Relaxed structures: P-3m1 ZrS2(0001) on P-31m SrSb2O6(11-20)

9 cells of ZrS2(0001) on 2 of SrSb2O6(11-20), with [2-1-10] along [1-101]; the film is strained by −3.1% and −4.2% in the plane and +3.7% along its normal. The learned potential PET-MAD placed the film on the substrate, for up to three pairs of terminations. DFT then relaxed up to 6 Å on each side of the interface, with the rest of the substrate held and the rest of the film rigid, and the same atoms of each slab alone.

The interface (84 O, 72 S, 28 Sb, 14 Sr and 36 Zr atoms), relaxed in r2SCAN+rVV10:
234
Lattice="5.3474 9.1558 0 -5.3474 9.1558 0 0 0 56" pbc="T T F"
O -3.76 7.448 7.409
O 1.588 7.448 7.409
O -3.759 10.859 7.412
O 1.588 10.859 7.412
O 1.15 4.577 7.994
O 1.15 13.732 7.994
Sr -5.229 9.154 8.425
Sr 0.118 9.154 8.425
Sb -3.043 6.115 8.474
Sb 2.304 6.115 8.474
Sb -3.044 12.194 8.476
Sb 2.303 12.194 8.476
O -1.768 4.576 8.74
O -1.768 13.732 8.74
O -1.649 7.312 9.401
O 3.698 7.312 9.401
O -1.65 10.996 9.402
O 3.697 10.996 9.402
O 1.461 2.849 10.236
O 1.457 6.308 10.231
O 1.461 12.005 10.236
O 1.457 15.464 10.231
O -3.776 9.155 10.443
O 1.571 9.155 10.443
Sr -0.131 4.577 10.998
Sr -0.131 13.733 10.998
Sb -2.668 7.623 11.098
Sb 2.68 7.623 11.098
Sb -2.666 10.686 11.099
Sb 2.681 10.686 11.099
O -1.534 9.153 11.701
O 3.814 9.153 11.701
O -1.559 2.849 12.099
O -1.562 6.303 12.098
O -1.559 12.005 12.099
O -1.562 15.459 12.098
O -3.781 7.43 12.753
O 1.566 7.43 12.753
O -3.781 10.881 12.753
O 1.566 10.881 12.753
O 1.566 4.578 13.098
O 1.566 13.734 13.098
Sr 0 0 13.749
Sb -2.674 6.104 13.749
Sb 2.674 6.104 13.749
Sr 0 9.156 13.749
Sb -2.674 12.208 13.749
Sb 2.674 12.208 13.749
O -1.566 4.578 14.399
O -1.566 13.734 14.399
O -1.566 7.43 14.745
O 3.781 7.43 14.745
O -1.566 10.881 14.745
O 3.781 10.881 14.745
O 1.566 2.852 15.396
O 1.566 6.303 15.396
O 1.566 12.008 15.396
O 1.566 15.459 15.396
O -3.781 9.156 15.741
O 1.566 9.156 15.741
Sr 0 4.578 16.392
Sb -2.674 7.63 16.392
Sb 2.674 7.63 16.392
Sb -2.674 10.682 16.392
Sb 2.674 10.682 16.392
Sr 0 13.734 16.392
O -1.566 9.156 17.042
O 3.781 9.156 17.042
O -1.566 2.852 17.388
O -1.566 6.303 17.388
O -1.566 12.008 17.388
O -1.566 15.459 17.388
O -3.781 7.43 18.039
O 1.566 7.43 18.039
O -3.781 10.881 18.039
O 1.566 10.881 18.039
O 1.566 4.578 18.384
O 1.566 13.734 18.384
Sr 0 0 19.035
Sb -2.674 6.104 19.035
Sb 2.674 6.104 19.035
Sr 0 9.156 19.035
Sb -2.674 12.208 19.035
Sb 2.674 12.208 19.035
O -1.566 4.578 19.685
O -1.566 13.734 19.685
O -1.639 7.499 20.003
O 3.707 7.497 20.006
O -1.639 10.812 20.002
O 3.708 10.815 20.007
O 1.545 2.856 20.672
O 1.545 6.304 20.679
O 1.545 12.007 20.678
O 1.546 15.456 20.671
O -3.884 9.156 21.131
O 1.466 9.156 21.144
Sb -2.718 7.63 21.668
Sb 2.634 7.629 21.68
Sb -2.718 10.682 21.668
Sb 2.634 10.683 21.68
Sr 0.142 4.579 21.816
Sr 0.143 13.733 21.816
O -1.626 9.156 22.345
O 3.739 9.156 22.337
O -1.497 2.867 22.504
O -1.49 6.307 22.508
O -1.49 12.005 22.503
O -1.495 15.445 22.501
O -3.738 7.264 23.349
O 1.646 7.293 23.391
O -3.734 11.048 23.351
O 1.641 11.019 23.388
O 1.763 4.591 24.08
O 1.758 13.721 24.073
Sb -2.326 6.108 24.267
Sb 3.062 6.112 24.285
Sr -0.064 9.154 24.317
Sr 5.324 9.157 24.289
Sb -2.319 12.204 24.265
Sb 3.055 12.2 24.286
O -1.132 4.594 24.708
O -1.123 13.718 24.697
O -1.621 7.484 25.275
O 3.864 7.453 25.263
O -1.608 10.829 25.27
O 3.851 10.855 25.265
S 0.79 3.085 27.677
S -1.002 6.113 27.74
S 2.548 6.109 27.693
S -2.794 9.184 27.705
S 0.77 9.184 27.651
S 4.35 9.171 27.7
S -1.004 12.243 27.729
S 2.54 12.258 27.686
S 0.78 15.288 27.685
Zr -1 2.07 29.167
Zr -2.785 5.13 29.216
Zr 0.77 5.115 29.227
Zr -4.567 8.175 29.203
Zr -1.018 8.167 29.19
Zr 2.564 8.172 29.176
Zr -2.785 11.227 29.213
Zr 0.766 11.239 29.194
Zr -1.002 14.277 29.203
S -1.011 4.081 30.706
S -2.789 7.168 30.712
S 0.786 7.176 30.689
S -4.583 10.222 30.697
S -0.996 10.203 30.697
S 2.56 10.21 30.667
S -2.786 13.265 30.716
S 0.778 13.264 30.71
S -1.016 16.319 30.695
S 0.777 3.096 33.646
S -1.006 6.148 33.646
S 2.559 6.148 33.646
S -2.788 9.2 33.646
S 0.777 9.2 33.646
S 4.342 9.2 33.646
S -1.006 12.252 33.646
S 2.559 12.252 33.646
S 0.777 15.304 33.646
Zr -1.005 2.087 35.149
Zr -2.787 5.139 35.149
Zr 0.778 5.139 35.149
Zr -4.57 8.191 35.149
Zr -1.005 8.191 35.149
Zr 2.56 8.191 35.149
Zr -2.787 11.243 35.149
Zr 0.778 11.243 35.149
Zr -1.005 14.295 35.149
S -1.007 4.128 36.652
S -2.789 7.18 36.652
S 0.776 7.18 36.652
S -4.572 10.232 36.652
S -1.007 10.232 36.652
S 2.558 10.232 36.652
S -2.789 13.284 36.652
S 0.776 13.284 36.652
S -1.007 16.336 36.652
S 0.777 3.096 39.719
S -1.006 6.148 39.719
S 2.559 6.148 39.719
S -2.788 9.2 39.719
S 0.777 9.2 39.719
S 4.342 9.2 39.719
S -1.006 12.252 39.719
S 2.559 12.252 39.719
S 0.777 15.304 39.719
Zr -1.005 2.087 41.222
Zr -2.787 5.139 41.222
Zr 0.778 5.139 41.222
Zr -4.57 8.191 41.222
Zr -1.005 8.191 41.222
Zr 2.56 8.191 41.222
Zr -2.787 11.243 41.222
Zr 0.778 11.243 41.222
Zr -1.005 14.295 41.222
S -1.007 4.128 42.725
S -2.789 7.18 42.725
S 0.776 7.18 42.725
S -4.572 10.232 42.725
S -1.007 10.232 42.725
S 2.558 10.232 42.725
S -2.789 13.284 42.725
S 0.776 13.284 42.725
S -1.007 16.336 42.725
S 0.774 3.135 45.632
S -1.008 6.187 45.632
S 2.557 6.187 45.632
S -2.791 9.239 45.632
S 0.774 9.239 45.632
S 4.339 9.239 45.632
S -1.008 12.291 45.632
S 2.557 12.291 45.632
S 0.774 15.343 45.632
Zr -1.008 2.12 47.129
Zr -2.79 5.172 47.129
Zr 0.775 5.172 47.129
Zr -4.573 8.224 47.129
Zr -1.008 8.224 47.129
Zr 2.557 8.224 47.129
Zr -2.79 11.276 47.129
Zr 0.775 11.276 47.129
Zr -1.008 14.328 47.129
S -1.01 4.164 48.634
S -2.792 7.216 48.634
S 0.773 7.216 48.634
S -4.575 10.268 48.634
S -1.01 10.268 48.634
S 2.555 10.268 48.634
S -2.792 13.32 48.634
S 0.773 13.32 48.634
S -1.01 16.372 48.634

The strained slab of P-3m1 ZrS2(0001) alone (72 S and 36 Zr atoms), relaxed in r2SCAN+rVV10:
108
Lattice="5.3474 9.1558 0 -5.3474 9.1558 0 0 0 34.56" pbc="T T F"
S 0.778 3.079 6.812
S -1.004 6.132 6.813
S 2.562 6.131 6.813
S -2.785 9.183 6.812
S 0.778 9.183 6.812
S 4.344 9.184 6.812
S -1.004 12.236 6.812
S 2.562 12.235 6.812
S 0.778 15.287 6.812
Zr -1.004 2.068 8.316
Zr -2.786 5.12 8.312
Zr 0.779 5.119 8.313
Zr -4.569 8.172 8.313
Zr -1.004 8.171 8.316
Zr 2.561 8.172 8.312
Zr -2.786 11.223 8.312
Zr 0.779 11.223 8.313
Zr -1.004 14.275 8.316
S -1.004 4.11 9.815
S -2.787 7.161 9.815
S 0.78 7.161 9.815
S -4.568 10.213 9.815
S -1.004 10.214 9.815
S 2.561 10.213 9.815
S -2.787 13.265 9.815
S 0.78 13.265 9.815
S -1.004 16.318 9.815
S 0.78 3.121 12.747
S -1.003 6.173 12.747
S 2.562 6.173 12.747
S -2.785 9.225 12.747
S 0.78 9.225 12.747
S 4.345 9.225 12.747
S -1.003 12.277 12.747
S 2.562 12.277 12.747
S 0.78 15.329 12.747
Zr -1.001 2.112 14.25
Zr -2.784 5.164 14.25
Zr 0.781 5.164 14.25
Zr -4.566 8.216 14.25
Zr -1.002 8.216 14.25
Zr 2.563 8.216 14.25
Zr -2.784 11.268 14.25
Zr 0.781 11.268 14.25
Zr -1.002 14.32 14.25
S -1.004 4.153 15.753
S -2.786 7.205 15.753
S 0.779 7.205 15.753
S -4.568 10.257 15.753
S -1.004 10.257 15.753
S 2.561 10.257 15.753
S -2.786 13.309 15.753
S 0.779 13.309 15.753
S -1.004 16.36 15.753
S 0.78 3.121 18.82
S -1.003 6.173 18.82
S 2.562 6.173 18.82
S -2.785 9.225 18.82
S 0.78 9.225 18.82
S 4.345 9.225 18.82
S -1.003 12.277 18.82
S 2.562 12.277 18.82
S 0.78 15.329 18.82
Zr -1.001 2.112 20.323
Zr -2.784 5.164 20.323
Zr 0.781 5.164 20.323
Zr -4.566 8.216 20.323
Zr -1.002 8.216 20.323
Zr 2.563 8.216 20.323
Zr -2.784 11.268 20.323
Zr 0.781 11.268 20.323
Zr -1.002 14.32 20.323
S -1.004 4.153 21.826
S -2.786 7.205 21.826
S 0.779 7.205 21.826
S -4.568 10.257 21.826
S -1.004 10.257 21.826
S 2.561 10.257 21.826
S -2.786 13.309 21.826
S 0.779 13.309 21.826
S -1.004 16.36 21.826
S 0.777 3.16 24.733
S -1.005 6.212 24.733
S 2.56 6.212 24.733
S -2.788 9.264 24.733
S 0.777 9.264 24.733
S 4.342 9.264 24.733
S -1.005 12.316 24.733
S 2.56 12.316 24.733
S 0.777 15.368 24.733
Zr -1.005 2.145 26.231
Zr -2.787 5.197 26.231
Zr 0.778 5.197 26.231
Zr -4.57 8.249 26.231
Zr -1.005 8.249 26.231
Zr 2.56 8.249 26.231
Zr -2.787 11.3 26.231
Zr 0.778 11.3 26.231
Zr -1.005 14.352 26.231
S -1.006 4.189 27.736
S -2.789 7.241 27.736
S 0.776 7.241 27.736
S -4.571 10.293 27.736
S -1.006 10.293 27.736
S 2.558 10.293 27.736
S -2.789 13.345 27.736
S 0.776 13.345 27.736
S -1.006 16.396 27.736
